Relaxed structures: Fm-3m YH2(111) on Fm-3m ZrO2(111)

7 cells of YH2(111) on 7 of ZrO2(111), with [1-32] along [2-31]; the film is strained by −2.1% and −2.1% in the plane and +0.9% along its normal. The learned potential PET-MAD placed the film on the substrate, for up to three pairs of terminations. DFT then relaxed up to 6 Å on each side of the interface, with the rest of the substrate held and the rest of the film rigid, and the same atoms of each slab alone.

The interface (56 H, 98 O, 28 Y and 49 Zr atoms), relaxed in r2SCAN+rVV10:
231
Lattice="-1.7963 9.3339 0 -7.1852 -6.2226 0 0 0 44.8" pbc="T T F"
O -7.182 -4.148 6.645
O -5.386 -1.037 6.645
O -1.793 -1.037 6.645
O -7.182 2.074 6.645
O -3.59 2.074 6.645
O -5.386 5.186 6.645
O -1.793 5.186 6.645
Zr -5.391 -3.12 7.439
Zr -7.187 -0.008 7.439
Zr -3.594 -0.008 7.439
Zr -5.391 3.103 7.439
Zr -1.798 3.103 7.439
Zr -3.594 6.214 7.439
Zr -1.798 9.326 7.439
O -7.183 -2.076 8.179
O -3.591 -2.076 8.179
O -5.387 1.035 8.179
O -1.794 1.035 8.179
O -7.183 4.146 8.179
O -3.591 4.146 8.179
O -1.794 7.258 8.179
O -5.388 -3.113 9.587
O -7.184 -0.002 9.587
O -3.592 -0.002 9.587
O -5.388 3.109 9.587
O -1.796 3.109 9.587
O -3.592 6.221 9.587
O -1.796 9.332 9.587
Zr -7.19 -2.076 10.332
Zr -3.597 -2.076 10.332
Zr -5.393 1.035 10.332
Zr -1.801 1.035 10.332
Zr -7.19 4.146 10.332
Zr -3.597 4.146 10.332
Zr -1.801 7.257 10.332
O -7.184 -4.15 11.061
O -5.388 -1.039 11.061
O -1.796 -1.039 11.061
O -7.184 2.073 11.061
O -3.592 2.072 11.061
O -5.388 5.184 11.061
O -1.796 5.184 11.061
O -7.185 -2.074 12.531
O -3.593 -2.074 12.531
O -5.389 1.037 12.531
O -1.796 1.037 12.531
O -7.185 4.148 12.531
O -3.593 4.148 12.531
O -1.796 7.26 12.531
Zr -7.185 -4.148 13.264
Zr -5.389 -1.037 13.264
Zr -1.796 -1.037 13.264
Zr -7.185 2.074 13.264
Zr -3.593 2.074 13.264
Zr -5.389 5.186 13.264
Zr -1.796 5.186 13.264
O -5.389 -3.111 13.998
O -7.185 0 13.998
O -3.593 0 13.998
O 0 0 13.998
O -5.389 3.111 13.998
O -1.796 3.111 13.998
O -3.593 6.223 13.998
O -7.185 -4.148 15.465
O -5.389 -1.037 15.465
O -1.796 -1.037 15.465
O -7.185 2.074 15.465
O -3.593 2.074 15.465
O -5.389 5.186 15.465
O -1.796 5.186 15.465
Zr -5.389 -3.111 16.198
Zr -7.185 0 16.198
Zr -3.593 0 16.198
Zr 0 0 16.198
Zr -5.389 3.111 16.198
Zr -1.796 3.111 16.198
Zr -3.593 6.223 16.198
O -7.185 -2.074 16.931
O -3.593 -2.074 16.931
O -5.389 1.037 16.931
O -1.796 1.037 16.931
O -7.185 4.148 16.931
O -3.593 4.148 16.931
O -1.796 7.26 16.931
O -5.389 -3.111 18.398
O -7.185 0 18.398
O -3.593 0 18.398
O 0 0 18.398
O -5.389 3.111 18.398
O -1.796 3.111 18.398
O -3.593 6.223 18.398
Zr -7.185 -2.074 19.131
Zr -3.593 -2.074 19.131
Zr -5.389 1.037 19.131
Zr -1.796 1.037 19.131
Zr -7.185 4.148 19.131
Zr -3.593 4.148 19.131
Zr -1.796 7.26 19.131
O -7.185 -4.148 19.865
O -5.389 -1.037 19.865
O -1.796 -1.037 19.865
O -7.185 2.074 19.865
O -3.593 2.074 19.865
O -5.389 5.186 19.865
O -1.796 5.186 19.865
O -3.615 -2.025 21.315
O -1.806 1.023 21.28
O -7.243 4.112 21.316
O -3.517 4.115 21.325
O -7.17 -2.052 21.401
O -5.393 1.056 21.377
O -1.816 7.242 21.366
Zr -5.41 5.189 21.977
Zr -1.792 5.194 22.036
Zr -7.168 -4.202 22.13
Zr -5.395 -1.027 22.053
Zr -1.848 -1.039 22.072
Zr -7.192 2.089 22.069
Zr -3.539 2.089 22.078
O -5.289 -3.167 22.805
O -3.527 0.077 22.842
O -5.419 3.238 22.78
O -3.682 6.128 22.797
O -0.179 -0.01 22.874
O -7.191 0.092 22.868
O -1.707 2.944 22.875
O -1.792 5.066 24.128
O -5.348 -1.019 24.158
O -7.274 2.303 24.261
O -3.695 2.257 24.299
O -2.067 -1.328 24.448
O -6.922 -4.19 24.459
O -5.407 5.193 24.792
Zr -7.162 0.068 25.01
Zr -3.675 0.122 25.001
Zr -5.478 3.053 24.962
Zr -3.436 5.959 24.979
Zr -5.381 -2.926 25.057
Zr -1.62 3.067 25.065
Zr -2.05 9.096 25.076
O -1.863 1.015 25.481
O -5.514 1.093 25.742
O -1.79 7.054 25.714
O -7.136 -1.838 25.781
O -2.996 4.135 26.183
O -4.156 -1.286 26.434
O -5.511 -3.637 26.937
H -5.643 3.575 26.885
H -3.901 6.38 26.895
H -0.935 2.695 27.106
H -0.978 -0.522 27.255
H -7.168 0.178 27.324
H -3.74 1.469 27.402
Y -6.352 -1.783 28.046
Y -5.871 1.827 28.104
Y -2.018 6.901 28.084
Y -6.88 -5.117 28.172
Y -5.468 5.454 28.197
Y -3.079 -0.421 28.261
Y -2.654 3.181 28.262
H -1.283 4.861 28.76
H -5.201 -0.061 28.856
H -1.787 1.271 28.918
H -7.92 2.234 28.875
H -4.689 3.53 28.933
H -4.381 -1.983 29.047
H -4.014 7.008 28.964
H -5.668 -3.657 29.159
H -6.425 -1.676 30.332
H -5.927 1.856 30.349
H -2.034 6.76 30.336
H -6.955 -5.247 30.381
H -3.099 -0.386 30.427
H -2.585 3.197 30.432
H -5.405 5.434 30.391
Y -7.969 2.168 31.135
Y -1.286 4.828 31.108
Y -5.692 -3.633 31.219
Y -5.168 -0.038 31.172
Y -1.815 1.264 31.175
Y -4.647 3.494 31.15
Y -4.065 7.025 31.188
H -4.363 -1.982 31.92
H -1.033 -0.657 31.946
H -7.201 0.243 31.924
H -3.334 5.105 31.945
H -7.737 -3.314 31.951
H -3.872 1.576 31.95
H -6.692 3.794 31.953
H -5.658 -3.626 33.399
H -5.145 -0.07 33.399
H -1.809 1.263 33.399
H -7.968 2.152 33.399
H -4.632 3.485 33.399
H -1.296 4.819 33.399
H -4.119 7.041 33.399
Y -7.711 -3.33 34.17
Y -4.375 -1.996 34.17
Y -1.039 -0.663 34.17
Y -7.198 0.226 34.17
Y -3.862 1.559 34.17
Y -6.684 3.782 34.17
Y -3.348 5.115 34.17
H -6.942 -5.256 34.972
H -6.429 -1.7 34.972
H -3.093 -0.367 34.972
H -5.915 1.855 34.972
H -2.579 3.189 34.972
H -5.402 5.411 34.972
H -2.066 6.745 34.972
H -7.71 -3.331 36.45
H -4.374 -1.998 36.45
H -1.038 -0.664 36.45
H -7.196 0.225 36.45
H -3.86 1.558 36.45
H -6.683 3.78 36.45
H -3.347 5.114 36.45
Y -6.939 -5.254 37.164
Y -6.426 -1.698 37.164
Y -3.09 -0.365 37.164
Y -5.912 1.857 37.164
Y -2.576 3.191 37.164
Y -5.399 5.413 37.164
Y -2.063 6.747 37.164
H -5.661 -3.624 38.119
H -5.148 -0.069 38.119
H -1.812 1.265 38.119
H -7.97 2.154 38.119
H -4.634 3.487 38.119
H -1.298 4.821 38.119
H -4.121 7.043 38.119

The strained slab of Fm-3m YH2(111) alone (56 H and 28 Y atoms), relaxed in r2SCAN+rVV10:
84
Lattice="-1.7963 9.3339 0 -7.1852 -6.2226 0 0 0 24" pbc="T T F"
H -4.425 -2.003 6.584
H -1.089 -0.67 6.584
H -7.248 0.219 6.584
H -3.912 1.553 6.584
H -0.576 2.886 6.584
H -6.735 3.775 6.584
H -3.399 5.108 6.584
Y -6.992 -5.262 7.558
Y -6.478 -1.706 7.558
Y -3.142 -0.373 7.558
Y -5.965 1.849 7.558
Y -2.629 3.183 7.558
Y -5.452 5.405 7.558
Y -2.116 6.739 7.558
H -5.707 -3.633 8.221
H -5.194 -0.077 8.221
H -1.858 1.256 8.221
H -8.016 2.145 8.221
H -4.68 3.478 8.221
H -1.344 4.812 8.221
H -4.167 7.034 8.221
H -6.991 -5.26 9.715
H -6.478 -1.704 9.715
H -3.142 -0.37 9.715
H -5.964 1.852 9.715
H -2.628 3.185 9.715
H -5.451 5.408 9.715
H -2.115 6.741 9.715
Y -5.708 -3.627 10.495
Y -5.195 -0.072 10.495
Y -1.859 1.262 10.495
Y -8.017 2.151 10.495
Y -4.681 3.484 10.495
Y -1.345 4.817 10.495
Y -4.168 7.04 10.495
H -4.425 -1.994 11.285
H -1.089 -0.661 11.285
H -7.247 0.228 11.285
H -3.911 1.561 11.285
H -0.576 2.895 11.285
H -6.734 3.784 11.285
H -3.398 5.117 11.285
H -5.706 -3.632 12.732
H -5.193 -0.076 12.732
H -1.857 1.258 12.732
H -8.016 2.147 12.732
H -4.68 3.48 12.732
H -1.344 4.814 12.732
H -4.166 7.036 12.732
Y -4.423 -2.002 13.503
Y -1.087 -0.668 13.503
Y -7.245 0.221 13.503
Y -3.909 1.554 13.503
Y -0.573 2.887 13.503
Y -6.732 3.776 13.503
Y -3.396 5.11 13.503
H -6.99 -5.261 14.304
H -6.477 -1.706 14.304
H -3.14 -0.372 14.304
H -5.963 1.85 14.304
H -2.627 3.183 14.304
H -5.45 5.406 14.304
H -2.114 6.739 14.304
H -4.421 -2.003 15.782
H -1.085 -0.67 15.782
H -7.244 0.219 15.782
H -3.908 1.553 15.782
H -0.572 2.886 15.782
H -6.731 3.775 15.782
H -3.395 5.108 15.782
Y -6.987 -5.259 16.496
Y -6.473 -1.704 16.496
Y -3.137 -0.37 16.496
Y -5.96 1.852 16.496
Y -2.624 3.185 16.496
Y -5.447 5.408 16.496
Y -2.111 6.741 16.496
H -5.709 -3.63 17.452
H -5.196 -0.074 17.452
H -1.859 1.259 17.452
H -8.018 2.148 17.452
H -4.682 3.482 17.452
H -1.346 4.815 17.452
H -4.169 7.038 17.452
